Triclinic AgAlSiTe2Se2 from first principles

This crystal was derived from AgAlSiTe4 (I-4; itself a constructed crystal) by replacing 50% of the Te by Se in an ordered pattern, then rearranging the Al and Si atoms into a pattern of space group P1.

Method
VASP relaxed the cell in HSE06, with PBE PAW potentials (Al, Si, Se, Ag, Te_GW), a 450 eV cutoff, Gaussian smearing of 0.02 eV, 25% exact exchange screened at 0.2 1/Å, and energies, forces and stresses corrected to twice the k-points along each axis by r2SCAN's change. A copy was also relaxed with r2SCAN (VASP).

Computing times, on virtual CPUs of a shared AMD EPYC server
Method | k-points | One run
HSE06 (VASP) | 2×2×1 | 6.9 min on 16 CPUs
r2SCAN (VASP) | 4×4×2 | 4.6 min on 8 CPUs
rSCAN (VASP) | 4×4×2 | 7.6 min on 6 CPUs
HLE17 (VASP) | 4×4×2 | 11 min on 4 CPUs
r2SCANh (VASP) | 2×2×1 | 3.9 min on 8 CPUs
One run is the wall time to compute the 21-atom cell from scratch, at fixed geometry with those k-points, plus any analysis of its bands, orbitals and charges, which differs between methods. Semilocal runs correct the energies, forces and stresses of HSE06 (VASP) for a coarse k-mesh, and a single run's time leaves them out.

Spin-orbit coupling is left out of the properties listed below, though the crystal holds Te. The HSE06 k-mesh is coarse, which can put its gap about 0.1 eV off.

Structure
The crystal is triclinic (P1). Its primitive cell in extended XYZ format, in Å:
21
Lattice="-5.2918 3.1906 3.0593 5.2932 3.1881 3.0643 -0.0068 6.0684 -11.9344" pbc="T T T"
Al 2.518 3.179 0.085
Al 0.062 9.294 -8.81
Al 0.093 9.395 -2.846
Si 2.577 9.31 -5.856
Si -2.704 6.173 -2.926
Si 0.071 3.036 -3.029
Ag -0.012 6.354 6.007
Ag 0.069 6.196 -5.915
Ag 0.08 6.278 0.198
Se 1.402 4.542 1.661
Se -3.859 7.463 -7.452
Se 1.467 4.303 -4.413
Se 1.472 7.967 -7.339
Se 1.447 8.066 -1.34
Se -3.917 5.014 1.446
Te -1.417 7.73 -10.331
Te -1.483 7.858 -4.304
Te 3.825 4.908 -1.437
Te -1.578 10.661 -7.359
Te 3.822 7.674 -4.401
Te -1.351 4.548 -1.524

Properties
Band gap (eV): HSE06 gives 2.39, r2SCAN gives 1.81
Formation energy (eV/atom): HSE06 gives −0.471, r2SCAN gives −0.443
Volume per atom (Å³): HSE06 gives 28.55, r2SCAN gives 28.47

In HSE06 the conduction edge is mainly Te p and Si s. The machine-learned potential PET-OMAD-S disagrees on the formation energy, giving −0.319 eV/atom. PBEsol in the program VASP disagrees on the formation energy, giving −0.322 eV/atom.

Stability
At 0 K, the machine-learned potential PET-OMAD-S finds no imaginary vibration at the zone centre. In HSE06 another ordering, of space group C2, lies 11 meV/atom lower.